Relaxed structures from a DFT study of an O vacancy near the interface of amorphous HfO2 on amorphous In2O3

They can include metastable forms and reference structures, such as a clean host or a free molecule. Learned potentials proposed many of the starting structures, and made any amorphous part.

A periodic cell (Hf40In52O157, charge +2), relaxed in r2SCAN:
249
Lattice="11 0 0 0 11 0 0 0 26.2338" pbc="T T T"
O 10.915 9.519 0.031
Hf 5.437 5.546 0.235
Hf 7.735 8.24 0.23
O 5.878 9.533 0.224
O 9.53 7.211 0.285
O 10.98 4.607 0.41
In 9.842 0.265 0.604
O 1.104 0.848 0.575
O 3.827 6.587 0.627
O 7.742 0.927 0.723
In 1.746 5.773 0.725
O 2.722 3.739 0.999
O 2.848 9.687 1.164
In 5.755 0.402 1.371
In 0.774 2.928 1.388
In 4.438 8.39 1.55
O 3.794 1.315 1.584
O 8.703 9.449 1.67
O 6.558 7.461 1.827
O 9.93 2.016 1.862
In 7.952 2.89 1.993
O 5.551 4.743 2.044
In 10.677 8.412 1.96
O 1.434 7.324 2.22
In 2.167 0.173 2.482
O 6.106 2.106 2.613
In 4.204 3.136 2.656
O 0.974 4.806 2.893
O 0.243 10.214 3.136
O 8.176 4.698 3.168
O 5.667 10.166 3.164
O 1.37 1.977 3.287
In 7.514 9.081 3.334
In 6.385 6.04 3.478
O 4.294 7.489 3.518
In 10.116 5.419 3.62
O 9.774 7.512 3.721
In 10.308 1.427 3.89
In 2.374 6.477 3.858
O 8.272 1.932 4.021
O 3.472 4.542 4.155
In 6.359 0.919 4.495
O 2.75 10.513 4.501
O 4.33 2.009 4.589
In 1.551 3.622 4.641
O 7.012 7.63 4.702
O 10.396 3.463 4.767
O 7.924 10.374 4.926
In 4.314 9.019 4.995
In 0.867 9.606 5.102
In 8.19 3.661 5.284
O 6.318 5.05 5.398
O 2.304 8.039 5.416
O 1.234 5.598 5.58
O 10.775 0.472 5.678
O 9.17 5.517 5.694
In 4.746 3.711 5.771
In 8.848 7.54 5.769
In 3.243 0.881 6.082
O 6.682 2.424 6.099
O 5.185 10.727 6.122
O 1.867 2.565 6.421
O 10.356 8.858 6.478
In 9.066 10.614 6.597
O 4.677 7.989 6.901
In 10.702 4.821 6.955
In 2.549 6.656 7.065
O 4.116 5.177 7.233
In 5.974 6.288 7.152
O 4.241 2.368 7.44
O 9.77 2.93 7.441
In 0.394 1.51 7.523
O 7.497 7.818 7.468
O 1.919 10.868 7.503
In 6.026 1.363 7.737
In 5.907 9.357 7.966
O 7.514 10.86 7.999
O 1.481 4.91 8.156
O 10.098 6.402 8.265
O 7.473 4.787 8.359
O 10.201 10.957 8.427
In 2.926 3.544 8.52
In 0.286 9.073 8.584
O 1.694 7.58 8.697
O 4.652 10.956 8.839
In 8.678 3.226 9.22
In 8.287 6.796 9.203
O 1.487 2.107 9.387
O 5.965 6.593 9.416
In 2.612 0.25 9.508
O 6.614 2.233 9.555
In 0.614 5.932 9.736
O 9.518 8.652 9.763
In 6.017 4.413 9.853
In 8.664 10.635 9.935
O 10.222 4.329 10.076
O 6.542 9.583 10.133
O 4.054 4.115 10.194
O 1.368 9.847 10.367
In 5.57 0.522 10.669
O 9.269 1.683 10.653
In 0.247 2.852 11.085
In 5.813 7.82 11.103
O 3.62 0.882 11.262
O 7.891 6.975 11.345
O 7.433 4.15 11.378
O 3.741 7.203 11.355
O 1.573 4.645 11.461
O 0.496 7.086 11.476
In 2.06 8.496 11.756
In 3.522 5.227 11.943
In 9.659 8.168 11.863
O 8.822 10.13 12.047
In 8.041 2.374 12.327
O 6.628 0.837 12.353
O 0.984 1.771 12.74
In 3.116 2.063 12.874
O 9.973 3.893 12.916
In 8.127 5.403 12.937
O 4.424 3.651 13.038
In 0.319 5.522 13.026
O 5.719 8.686 12.97
O 0.184 9.04 13.286
In 7.123 10.094 13.437
O 9.595 6.808 13.508
O 3.066 9.053 13.464
In 10.202 10.82 13.551
O 9.233 1.597 13.934
O 7.161 3.331 14.101
O 4 6.033 14.094
O 1.48 4.085 14.248
O 6.754 5.874 14.431
O 3.674 0.983 14.541
Hf 0.098 2.686 14.559
Hf 4.455 8.07 14.609
O 8.824 9.399 14.696
In 2.21 10.449 14.719
Hf 5.393 4.257 14.772
O 0.862 6.527 14.816
O 0.486 0.584 15.093
O 6.918 0.35 15.162
Hf 10.491 8.007 15.199
Hf 2.469 5.509 15.549
O 6.218 8.405 15.485
Hf 7.95 2.196 15.643
O 9.629 3.613 15.666
O 1.2 8.942 15.751
O 3.588 3.82 15.874
O 3.858 9.759 16.016
Hf 4.915 0.621 16.191
O 5.904 2.609 16.232
O 9.178 6.498 16.222
Hf 7.128 6.841 16.343
O 3.388 7.218 16.266
O 0.916 2.497 16.542
O 9.192 0.806 16.579
O 5.703 5.358 16.62
Hf 8.1 10.06 16.572
O 9.96 9.138 16.967
Hf 9.354 4.748 17.309
Hf 0.137 0.847 17.409
O 1.832 5.076 17.395
Hf 2.364 8.596 17.356
O 8.015 3.218 17.507
O 6.26 10.773 17.483
O 3.628 1.148 17.594
Hf 2.59 3.125 17.644
O 7.498 8.375 17.642
Hf 6.236 4.026 17.993
O 1.429 10.39 17.979
O 0.803 7.486 18.106
O 7.623 5.645 18.218
O 4.413 3.438 18.534
O 10.639 4.497 18.753
O 8.53 10.289 18.81
O 1.505 1.711 18.921
O 10.085 1.59 19.014
Hf 10.173 8.635 18.96
Hf 6.567 9.676 19.127
O 3.223 9.05 19.197
Hf 2.934 0.163 19.409
Hf 1.271 5.846 19.36
O 5.819 7.873 19.489
O 2.146 3.906 19.631
O 3.208 6.255 19.632
O 9.051 7.278 19.847
O 4.973 10.763 19.897
Hf 0.244 2.97 20.127
O 6.129 4.515 20.063
Hf 7.144 6.439 20.227
Hf 8.95 0.603 20.412
O 10.551 10.005 20.352
Hf 4.103 3.701 20.514
O 7.219 1.82 20.574
O 0.481 7.536 20.595
Hf 4.044 7.674 20.591
O 3.669 1.729 20.777
O 7.202 10.261 21.041
O 0.315 4.981 21.155
O 1.986 10.746 21.222
O 9.595 2.514 21.313
O 8.452 5.169 21.27
Hf 5.641 0.801 21.527
O 5.496 6.648 21.602
Hf 7.475 3.508 21.812
Hf 9.895 6.585 21.848
Hf 0.888 9.143 21.824
O 1.107 2.511 21.973
O 3.214 4.74 21.976
O 7.83 7.611 21.98
O 5.391 2.885 22.123
O 2.774 8.042 22.111
O 9.294 0.171 22.368
O 10.026 8.566 22.67
O 4.277 10.946 22.722
Hf 2.497 1.095 22.821
Hf 8.051 9.59 22.885
Hf 1.323 4.488 23.011
O 6.508 4.779 23.228
O 0.586 6.479 23.232
Hf 10.247 1.806 23.261
Hf 6.6 6.787 23.445
O 6.795 0.327 23.5
O 8.227 2.777 23.48
Hf 4.463 4.414 23.594
O 6.194 8.823 23.645
O 0.815 0.584 23.741
O 3.015 2.839 23.816
O 9.109 6.328 23.896
O 1.185 9.029 23.891
O 10.758 3.686 23.984
O 4.663 6.407 24.144
Hf 2.666 7.316 24.094
O 2.527 5.253 24.464
Hf 5.058 10.317 24.53
Hf 10.481 7.905 24.725
O 8.609 9.074 24.814
O 3.14 0.438 24.86
O 3.567 8.928 24.938
O 9.386 1.144 25.001
Hf 7.451 1.793 25.08
In 9.412 4.772 25.306
O 4.963 3.887 25.503
O 6.896 6.61 25.544
O 5.496 1.16 25.556
Hf 1.84 10.087 25.624
O 1.289 7.357 25.651
In 3.538 2.256 25.872
O 7.878 3.603 26.157

A periodic cell (Hf40In52O157, charge +2), relaxed in r2SCAN:
249
Lattice="11 0 0 0 11 0 0 0 26.2338" pbc="T T T"
O 10.899 9.503 0.018
Hf 7.726 8.191 0.206
O 5.866 9.503 0.226
Hf 5.521 5.528 0.296
O 9.529 7.172 0.262
O 10.996 4.598 0.413
In 9.85 0.253 0.614
O 1.085 0.835 0.577
In 1.796 5.738 0.619
O 3.869 6.529 0.58
O 7.74 0.901 0.737
O 2.724 3.71 0.998
O 2.829 9.669 1.134
In 5.739 0.37 1.37
In 0.773 2.922 1.41
In 4.397 8.346 1.51
O 3.785 1.29 1.584
O 6.506 7.298 1.703
O 8.683 9.372 1.664
O 9.924 2.002 1.879
In 10.704 8.35 1.917
In 7.936 2.857 2.01
O 5.565 4.66 2.076
O 1.477 7.261 2.147
In 2.146 0.148 2.46
O 6.092 2.051 2.633
In 4.187 3.102 2.675
O 0.985 4.75 2.906
O 0.218 10.179 3.097
O 8.191 4.669 3.154
O 5.633 10.131 3.165
O 1.369 1.943 3.301
In 7.494 9.114 3.32
In 6.393 5.992 3.465
O 4.297 7.477 3.485
In 10.13 5.355 3.607
O 9.926 7.461 3.737
In 2.375 6.443 3.822
In 10.299 1.406 3.905
O 8.259 1.921 4.039
O 3.486 4.531 4.171
In 6.33 0.914 4.511
O 2.706 10.503 4.495
O 4.296 2.015 4.611
O 7.091 7.584 4.591
In 1.57 3.595 4.65
O 10.412 3.419 4.793
O 7.902 10.382 4.914
In 4.291 9.024 4.961
In 0.825 9.555 5.053
In 8.199 3.617 5.312
O 6.338 5.015 5.399
O 2.284 8.018 5.364
O 1.26 5.573 5.583
O 10.732 0.435 5.69
O 9.176 5.472 5.682
In 8.907 7.501 5.697
In 4.763 3.681 5.81
In 3.193 0.861 6.081
O 5.126 10.766 6.095
O 6.67 2.394 6.153
O 1.845 2.552 6.452
O 10.373 8.837 6.482
In 9.019 10.53 6.613
O 4.667 7.958 6.802
In 10.724 4.83 6.94
In 2.58 6.67 7.038
In 5.993 6.286 7.116
O 4.138 5.158 7.251
O 7.571 7.787 7.322
In 0.339 1.507 7.519
O 4.224 2.309 7.503
O 9.72 2.974 7.457
O 1.877 10.861 7.55
In 5.973 1.19 7.702
O 7.452 10.7 8.016
O 1.481 4.931 8.162
In 5.876 9.156 8.153
O 10.054 6.355 8.278
O 10.15 10.972 8.427
In 2.896 3.538 8.5
O 7.315 4.917 8.52
In 0.328 9.139 8.58
O 1.681 7.595 8.657
O 4.654 10.816 8.919
In 8.681 3.323 9.247
In 8.259 6.907 9.173
O 5.963 7.248 9.236
O 1.458 2.112 9.381
In 2.626 0.271 9.525
O 6.61 2.164 9.503
In 0.601 5.971 9.717
O 9.53 8.67 9.766
In 5.957 4.172 9.91
In 8.646 10.671 9.956
O 10.241 4.36 10.123
O 4.002 4.26 10.162
O 6.65 9.758 10.408
O 1.392 9.863 10.399
O 9.271 1.73 10.639
In 5.569 0.576 10.729
In 0.263 2.852 11.079
O 3.621 1.052 11.234
In 5.846 7.916 11.207
O 7.853 6.978 11.345
O 7.442 4.145 11.36
O 3.787 7.251 11.395
O 1.592 4.639 11.49
O 0.515 7.095 11.473
In 2.065 8.514 11.808
In 9.665 8.18 11.857
In 3.519 5.289 11.981
O 8.909 10.182 12.062
O 6.638 0.953 12.411
In 8.116 2.417 12.356
O 0.95 1.75 12.75
In 3.083 2.142 12.918
O 9.953 3.9 12.924
O 4.45 3.698 13.026
In 8.113 5.424 12.951
In 0.311 5.515 13.012
O 5.801 8.707 13.114
O 0.212 9.035 13.286
In 7.185 10.19 13.402
O 9.599 6.825 13.493
O 3.116 9.077 13.488
In 10.29 10.86 13.517
O 9.251 1.603 13.964
O 7.19 3.423 14.107
O 4.027 6.062 14.13
O 1.5 4.062 14.241
O 3.675 1.024 14.548
O 6.782 5.949 14.471
Hf 0.102 2.689 14.594
Hf 4.496 8.114 14.695
O 8.833 9.412 14.695
Hf 5.399 4.314 14.787
O 0.869 6.528 14.78
In 2.247 10.462 14.758
O 0.508 0.58 15.105
O 6.924 0.39 15.17
Hf 10.515 8.04 15.182
Hf 7.954 2.241 15.642
Hf 2.468 5.531 15.556
O 9.643 3.654 15.664
O 6.22 8.429 15.685
O 1.243 8.912 15.729
O 3.595 3.849 15.875
O 3.891 9.782 16.014
Hf 4.928 0.645 16.191
O 5.913 2.642 16.23
O 9.247 6.544 16.25
O 3.384 7.228 16.303
Hf 7.177 6.857 16.387
O 9.178 0.868 16.576
O 0.9 2.483 16.558
O 5.716 5.386 16.633
Hf 8.115 10.113 16.554
O 10.069 9.369 16.934
Hf 9.38 4.764 17.316
Hf 0.126 0.801 17.41
O 1.792 5.082 17.381
Hf 2.313 8.566 17.396
O 8.027 3.245 17.506
O 6.248 10.732 17.469
O 3.669 1.192 17.605
Hf 2.578 3.135 17.65
O 7.782 8.382 17.703
O 1.541 10.436 17.897
Hf 6.237 4.038 17.991
O 0.712 7.505 18.1
O 7.638 5.656 18.214
O 4.401 3.485 18.531
O 10.633 4.484 18.772
O 8.495 10.379 18.8
O 1.513 1.709 18.92
Hf 10 8.631 18.863
O 10.102 1.576 19.028
Hf 6.573 9.685 19.13
O 3.212 9.066 19.197
Hf 2.946 0.175 19.395
Hf 1.235 5.851 19.375
O 5.84 7.858 19.389
O 2.142 3.914 19.634
O 3.17 6.295 19.578
O 9.051 7.222 19.88
O 4.983 10.751 19.903
Hf 0.252 2.955 20.137
O 6.137 4.499 20.064
Hf 7.146 6.425 20.224
O 10.525 9.944 20.263
Hf 8.951 0.618 20.421
Hf 4.104 3.693 20.52
Hf 4.043 7.686 20.539
O 7.219 1.814 20.583
O 0.49 7.473 20.609
O 3.679 1.728 20.768
O 7.207 10.251 21.043
O 0.306 4.945 21.171
O 1.951 10.763 21.203
O 9.596 2.505 21.327
O 8.446 5.148 21.272
Hf 5.644 0.796 21.541
O 5.494 6.669 21.537
Hf 7.469 3.501 21.824
Hf 9.903 6.554 21.841
Hf 0.87 9.12 21.756
O 1.108 2.492 21.982
O 3.215 4.741 21.977
O 7.819 7.601 21.984
O 5.388 2.872 22.135
O 2.781 8.063 22.056
O 9.331 0.143 22.362
O 10.026 8.545 22.639
O 4.267 10.941 22.72
Hf 2.486 1.08 22.828
Hf 8.059 9.575 22.877
Hf 1.33 4.467 23.022
O 6.487 4.79 23.201
O 0.639 6.475 23.212
Hf 10.245 1.798 23.278
Hf 6.541 6.803 23.407
O 6.795 0.332 23.493
O 8.225 2.779 23.498
Hf 4.459 4.411 23.61
O 6.184 8.837 23.63
O 0.821 0.603 23.796
O 3.01 2.835 23.814
O 1.173 9.043 23.836
O 9.181 6.304 23.887
O 10.763 3.674 23.996
O 4.611 6.434 24.031
Hf 2.65 7.319 24.032
O 2.517 5.245 24.497
Hf 5.048 10.312 24.529
Hf 10.487 7.891 24.693
O 8.604 9.041 24.797
O 3.147 0.436 24.866
O 3.55 8.926 24.904
O 9.375 1.125 25.008
Hf 7.451 1.784 25.091
In 9.417 4.773 25.325
O 4.979 3.902 25.512
O 6.904 6.58 25.463
O 5.499 1.151 25.563
O 1.298 7.385 25.621
Hf 1.82 10.079 25.587
In 3.548 2.253 25.874
O 7.871 3.6 26.174

A periodic cell (Hf40In52O157, charge +2), relaxed in r2SCAN:
249
Lattice="11 0 0 0 11 0 0 0 26.2338" pbc="T T T"
O 10.884 9.498 0.017
Hf 7.722 8.153 0.212
Hf 5.593 5.471 0.319
O 9.527 7.16 0.272
O 5.84 9.474 0.27
O 10.986 4.583 0.423
In 1.815 5.697 0.545
O 3.904 6.443 0.528
In 9.837 0.242 0.629
O 1.068 0.83 0.583
O 7.728 0.89 0.751
O 2.717 3.681 1
O 2.794 9.663 1.132
In 5.724 0.34 1.398
In 0.763 2.911 1.418
In 4.325 8.282 1.41
O 3.777 1.269 1.602
O 6.515 7.193 1.655
O 8.664 9.349 1.677
O 9.911 1.99 1.901
In 10.719 8.319 1.893
In 7.92 2.835 2.027
O 5.573 4.598 2.099
O 1.5 7.222 2.082
In 2.125 0.14 2.461
O 6.088 2.011 2.664
In 4.183 3.061 2.702
O 0.987 4.732 2.923
O 0.2 10.172 3.081
O 8.2 4.648 3.154
O 1.365 1.935 3.309
In 7.487 9.146 3.338
O 5.618 10.148 3.251
O 4.274 7.455 3.403
In 6.41 5.96 3.454
In 10.129 5.34 3.603
In 2.358 6.407 3.778
O 10.003 7.458 3.752
In 10.296 1.405 3.925
O 8.251 1.91 4.075
O 3.489 4.485 4.184
O 7.124 7.56 4.535
O 2.678 10.521 4.521
In 6.333 0.911 4.565
O 4.326 1.961 4.674
In 1.562 3.58 4.668
O 10.408 3.409 4.809
In 4.234 9.015 4.853
In 0.78 9.534 5.028
O 7.87 10.367 4.978
In 8.21 3.607 5.344
O 2.241 8.007 5.285
O 6.342 4.993 5.402
O 1.27 5.564 5.58
O 10.725 0.44 5.714
O 9.175 5.479 5.664
In 8.926 7.511 5.675
In 4.759 3.668 5.836
In 3.183 0.839 6.143
O 6.678 2.381 6.209
O 5.098 10.681 6.219
O 1.849 2.546 6.464
O 10.362 8.859 6.499
O 4.6 7.89 6.668
In 9.007 10.538 6.664
In 10.72 4.877 6.939
In 2.578 6.692 6.999
In 5.992 6.302 7.094
O 7.537 7.83 7.228
O 4.14 5.161 7.261
In 0.33 1.553 7.541
O 4.207 2.313 7.547
O 9.698 3.039 7.474
O 1.88 10.884 7.641
In 5.983 1.262 7.817
In 5.744 9.266 7.888
O 7.423 10.713 8.083
O 1.471 4.967 8.164
O 9.993 6.38 8.272
O 10.137 0.039 8.445
In 2.905 3.596 8.534
O 7.259 5.07 8.575
O 1.659 7.639 8.604
In 0.377 9.243 8.599
In 8.214 7.083 9.135
O 4.708 10.877 9.058
O 5.952 7.588 9.188
In 8.691 3.458 9.27
O 1.459 2.165 9.392
In 2.661 0.347 9.612
O 6.63 2.299 9.555
In 0.573 6.044 9.687
O 9.53 8.75 9.752
In 5.959 4.274 9.994
In 8.636 10.775 9.992
O 4.004 4.382 10.164
O 10.252 4.442 10.177
O 1.419 9.912 10.448
O 9.271 1.834 10.633
O 6.733 10.04 10.819
In 5.572 0.794 10.876
In 0.281 2.884 11.093
In 5.781 8.157 11.182
O 3.605 1.241 11.296
O 7.766 7.159 11.315
O 7.467 4.299 11.413
O 3.794 7.324 11.379
O 1.613 4.667 11.498
O 0.508 7.128 11.46
In 9.671 8.238 11.841
In 2.063 8.531 11.854
In 3.517 5.361 12.008
O 9.05 10.28 12.054
In 8.234 2.597 12.418
O 6.692 1.209 12.529
O 0.926 1.632 12.73
O 10.124 3.751 12.903
In 7.868 5.697 12.943
In 3.031 2.282 13.039
O 4.513 3.757 13.021
In 0.261 5.5 12.968
O 5.842 8.779 13.178
O 0.212 9.029 13.29
In 7.249 10.314 13.288
O 9.555 6.804 13.422
In 10.492 10.98 13.351
O 3.141 9.076 13.521
O 9.264 1.588 14.001
O 3.935 6.09 14.099
O 7.281 3.637 14.187
O 1.604 3.951 14.175
O 6.56 6.15 14.471
O 3.675 1.052 14.57
Hf 0.119 2.667 14.609
Hf 4.567 8.106 14.698
O 8.792 9.358 14.676
Hf 5.386 4.351 14.812
O 0.787 6.451 14.764
In 2.281 10.458 14.799
O 0.526 0.566 15.119
O 6.931 0.404 15.162
Hf 10.485 8.082 15.151
Hf 2.436 5.544 15.54
Hf 7.967 2.251 15.624
O 9.703 3.664 15.667
O 1.246 8.868 15.709
O 6.215 8.49 15.807
O 3.603 3.884 15.883
O 3.906 9.781 16.03
Hf 4.949 0.647 16.189
O 5.921 2.654 16.208
O 9.201 6.548 16.209
O 3.386 7.208 16.303
Hf 7.166 6.898 16.447
Hf 8.112 10.116 16.508
O 9.17 0.879 16.587
O 0.92 2.472 16.575
O 5.741 5.388 16.662
O 10.075 9.389 16.906
Hf 9.396 4.778 17.298
Hf 0.121 0.795 17.41
O 1.771 5.08 17.372
Hf 2.305 8.547 17.387
O 8.05 3.259 17.484
O 6.271 10.76 17.48
O 3.686 1.2 17.61
Hf 2.584 3.14 17.654
O 7.842 8.395 17.741
O 1.55 10.435 17.866
Hf 6.259 4.031 18.002
O 0.69 7.506 18.102
O 7.655 5.66 18.235
O 4.414 3.492 18.531
O 10.626 4.485 18.775
Hf 9.966 8.644 18.839
O 8.508 10.395 18.808
O 1.517 1.703 18.93
O 10.105 1.579 19.039
Hf 6.588 9.697 19.126
O 3.205 9.071 19.182
Hf 2.949 0.175 19.378
Hf 1.227 5.853 19.371
O 5.853 7.861 19.362
O 2.146 3.915 19.631
O 3.162 6.306 19.56
O 9.061 7.227 19.896
O 4.983 10.737 19.911
Hf 0.252 2.954 20.136
O 6.151 4.49 20.072
Hf 7.155 6.426 20.225
O 10.528 9.935 20.254
Hf 8.957 0.618 20.43
Hf 4.111 3.689 20.518
Hf 4.045 7.698 20.511
O 7.221 1.813 20.592
O 0.506 7.456 20.619
O 3.691 1.724 20.762
O 7.209 10.251 21.053
O 0.304 4.933 21.174
O 1.954 10.765 21.2
O 9.596 2.504 21.342
O 8.45 5.147 21.278
Hf 5.642 0.793 21.539
O 5.492 6.675 21.506
Hf 0.869 9.117 21.737
Hf 7.471 3.503 21.832
Hf 9.914 6.548 21.838
O 1.108 2.483 21.983
O 3.213 4.731 21.975
O 7.816 7.598 21.998
O 2.795 8.081 22.038
O 5.389 2.869 22.142
O 9.335 0.137 22.375
O 10.027 8.539 22.637
O 4.27 10.945 22.731
Hf 2.48 1.075 22.825
Hf 8.062 9.569 22.884
Hf 1.333 4.457 23.016
O 6.478 4.797 23.192
O 0.671 6.476 23.193
Hf 10.242 1.795 23.29
Hf 6.497 6.816 23.385
O 6.797 0.337 23.514
O 8.222 2.791 23.52
Hf 4.457 4.403 23.609
O 6.174 8.847 23.637
O 0.821 0.606 23.815
O 3.009 2.828 23.813
O 1.173 9.048 23.823
O 9.234 6.288 23.896
O 10.772 3.666 24.004
O 4.574 6.44 23.966
Hf 2.639 7.319 24.003
O 2.508 5.235 24.509
Hf 5.037 10.312 24.535
Hf 10.485 7.881 24.684
O 8.595 9.022 24.802
O 3.143 0.431 24.873
O 3.542 8.915 24.921
O 9.366 1.13 25.026
Hf 7.439 1.776 25.098
In 9.411 4.75 25.324
O 6.902 6.566 25.423
O 4.992 3.878 25.503
O 5.493 1.128 25.591
O 1.293 7.382 25.606
Hf 1.798 10.084 25.571
In 3.55 2.244 25.878
O 7.837 3.615 26.197

A periodic cell (Hf40In52O157, charge +2), relaxed in r2SCAN:
249
Lattice="11 0 0 0 11 0 0 0 26.2338" pbc="T T T"
O 10.917 9.525 0.032
Hf 5.435 5.538 0.208
Hf 7.736 8.25 0.226
O 5.877 9.542 0.227
O 9.528 7.217 0.282
O 10.967 4.609 0.411
In 9.836 0.268 0.595
O 1.109 0.851 0.572
O 3.827 6.581 0.616
O 7.736 0.936 0.717
In 1.743 5.766 0.713
O 2.719 3.737 0.99
O 2.848 9.684 1.174
In 5.754 0.408 1.369
In 0.771 2.929 1.384
In 4.442 8.385 1.522
O 3.795 1.318 1.581
O 8.713 9.463 1.663
O 6.572 7.49 1.833
O 9.933 2.011 1.86
In 7.957 2.893 1.975
O 5.556 4.753 2.027
In 10.684 8.419 1.954
O 1.429 7.311 2.217
In 2.173 0.178 2.482
O 6.11 2.116 2.607
In 4.211 3.144 2.641
O 0.979 4.79 2.882
O 0.259 10.209 3.14
O 8.184 4.703 3.154
O 5.677 10.183 3.177
O 1.37 1.973 3.287
In 7.522 9.092 3.325
In 6.384 6.058 3.457
O 4.306 7.492 3.496
In 10.131 5.42 3.601
O 9.78 7.509 3.705
In 2.389 6.476 3.844
In 10.312 1.421 3.891
O 8.281 1.934 4.007
O 3.475 4.549 4.138
In 6.377 0.93 4.485
O 2.773 10.513 4.499
O 4.33 2.022 4.576
In 1.562 3.614 4.634
O 7.018 7.64 4.697
O 10.403 3.464 4.77
O 7.961 10.377 4.915
In 4.339 9.031 4.966
In 0.895 9.6 5.098
In 8.187 3.683 5.239
O 6.321 5.074 5.375
O 2.325 8.029 5.408
O 1.236 5.592 5.563
O 10.81 0.469 5.676
In 4.756 3.728 5.749
O 9.176 5.521 5.684
In 8.869 7.548 5.739
In 3.268 0.886 6.075
O 6.689 2.459 6.071
O 5.222 10.758 6.106
O 1.879 2.559 6.424
O 10.391 8.843 6.47
In 9.108 10.605 6.588
In 10.707 4.796 6.93
O 4.712 8.043 6.869
In 2.535 6.634 7.048
In 5.971 6.334 7.104
O 4.124 5.198 7.2
O 4.265 2.384 7.415
O 9.804 2.903 7.445
O 7.528 7.838 7.448
In 0.423 1.484 7.535
O 1.962 10.851 7.501
In 6.055 1.393 7.711
In 5.955 9.41 7.91
O 7.563 10.912 7.965
O 1.482 4.884 8.14
O 10.153 6.404 8.237
O 7.514 4.823 8.356
O 10.252 10.915 8.432
In 2.918 3.512 8.489
In 0.319 9.025 8.591
O 1.746 7.543 8.723
O 4.698 10.989 8.826
In 8.33 6.787 9.143
In 8.69 3.218 9.195
O 5.899 6.609 9.345
O 1.519 2.062 9.4
In 2.65 0.194 9.508
O 6.633 2.283 9.519
In 0.622 5.891 9.737
In 6.023 4.446 9.81
O 9.55 8.63 9.756
In 8.701 10.632 9.925
O 4.061 4.114 10.142
O 10.214 4.316 10.079
O 6.61 9.639 10.073
O 1.422 9.778 10.392
O 9.28 1.677 10.629
In 5.629 0.569 10.658
In 5.864 7.865 10.993
In 0.247 2.803 11.083
O 3.661 0.77 11.269
O 7.868 6.995 11.252
O 7.386 4.181 11.387
O 1.544 4.591 11.437
O 0.51 7.036 11.498
O 3.908 7.152 11.744
In 9.652 8.142 11.845
In 2.045 8.459 11.849
In 3.497 5.069 11.932
O 8.877 10.132 12.039
O 6.705 0.924 12.331
In 8.138 2.462 12.348
O 0.956 1.619 12.735
O 5.822 8.775 12.831
In 3.095 1.89 12.891
O 10.037 3.7 12.856
In 7.877 5.516 12.916
O 4.427 3.451 12.998
In 0.22 5.439 13.013
O 0.154 8.969 13.298
O 9.489 6.727 13.441
In 7.158 10.192 13.441
O 3.096 8.97 13.545
In 10.3 10.837 13.483
O 9.201 1.544 13.979
O 3.778 5.738 14.013
O 7.218 3.536 14.153
O 1.426 4.032 14.221
O 6.288 6.066 14.155
Hf 4.583 7.678 14.152
O 3.718 0.88 14.568
Hf 0.085 2.625 14.581
Hf 5.253 4.187 14.748
O 8.784 9.404 14.713
O 0.694 6.437 14.845
In 2.268 10.353 14.84
O 0.517 0.528 15.115
O 6.91 0.382 15.191
Hf 10.422 8.006 15.202
O 5.963 8.376 15.391
Hf 2.354 5.495 15.546
Hf 7.931 2.241 15.637
O 9.647 3.634 15.664
O 1.145 8.877 15.782
O 3.518 3.789 15.879
O 3.356 7.234 16.04
O 9.003 6.514 16.114
O 5.879 2.63 16.215
Hf 4.89 0.613 16.284
Hf 6.992 6.944 16.312
O 3.683 9.945 16.429
O 5.71 5.35 16.52
O 9.206 0.866 16.602
O 0.916 2.482 16.551
Hf 8.133 10.137 16.599
O 9.896 9.071 16.983
Hf 9.31 4.806 17.273
Hf 2.421 8.551 17.324
Hf 0.137 0.849 17.446
O 1.824 5.096 17.424
O 8.002 3.266 17.491
O 6.314 10.881 17.535
O 7.334 8.448 17.551
O 3.645 1.269 17.691
Hf 2.566 3.126 17.673
Hf 6.218 4.077 17.968
O 0.785 7.458 18.119
O 1.325 10.321 18.056
O 7.561 5.707 18.197
O 4.378 3.592 18.517
O 10.592 4.523 18.729
O 8.543 10.262 18.818
O 1.468 1.697 18.938
O 10.053 1.6 19.027
Hf 10.25 8.664 18.986
Hf 6.551 9.691 19.133
O 3.183 9.008 19.224
Hf 2.904 0.137 19.39
Hf 1.251 5.853 19.363
O 5.81 7.885 19.502
O 2.109 3.897 19.648
O 3.201 6.237 19.649
O 9.045 7.325 19.809
O 4.944 10.743 19.895
Hf 0.204 2.99 20.121
O 6.146 4.517 20.061
Hf 7.145 6.454 20.22
Hf 8.935 0.601 20.422
O 10.541 10.039 20.411
Hf 4.087 3.73 20.505
O 7.203 1.825 20.574
O 0.479 7.568 20.616
Hf 4.03 7.668 20.601
O 3.673 1.745 20.748
O 7.187 10.272 21.039
O 0.287 5.001 21.153
O 2 10.755 21.222
O 9.568 2.533 21.318
O 8.449 5.192 21.268
Hf 5.611 0.821 21.504
O 5.502 6.642 21.607
Hf 7.468 3.521 21.799
Hf 9.886 6.613 21.848
Hf 0.889 9.17 21.849
O 1.083 2.526 21.967
O 3.2 4.753 21.978
O 7.834 7.631 21.973
O 5.376 2.905 22.116
O 2.776 8.044 22.132
O 9.26 0.196 22.384
O 10.024 8.587 22.689
O 4.272 10.968 22.723
Hf 2.482 1.111 22.811
Hf 8.04 9.604 22.891
Hf 1.308 4.502 23.006
O 6.51 4.78 23.235
O 0.566 6.487 23.242
Hf 10.234 1.822 23.256
Hf 6.61 6.788 23.439
O 6.787 0.331 23.512
O 8.211 2.786 23.477
Hf 4.46 4.415 23.582
O 0.797 0.579 23.705
O 6.19 8.824 23.65
O 3.002 2.846 23.81
O 9.087 6.343 23.893
O 1.192 9.032 23.907
O 10.747 3.699 23.984
Hf 2.673 7.321 24.106
O 4.669 6.402 24.154
O 2.517 5.258 24.464
Hf 5.055 10.328 24.523
Hf 10.48 7.913 24.728
O 8.608 9.094 24.82
O 3.124 0.44 24.851
O 9.385 1.169 25.005
O 3.575 8.93 24.955
Hf 7.442 1.798 25.07
In 9.401 4.783 25.301
O 4.956 3.877 25.489
O 6.894 6.619 25.547
O 5.485 1.164 25.556
Hf 1.846 10.086 25.636
O 1.288 7.362 25.658
In 3.527 2.254 25.863
O 7.864 3.617 26.152
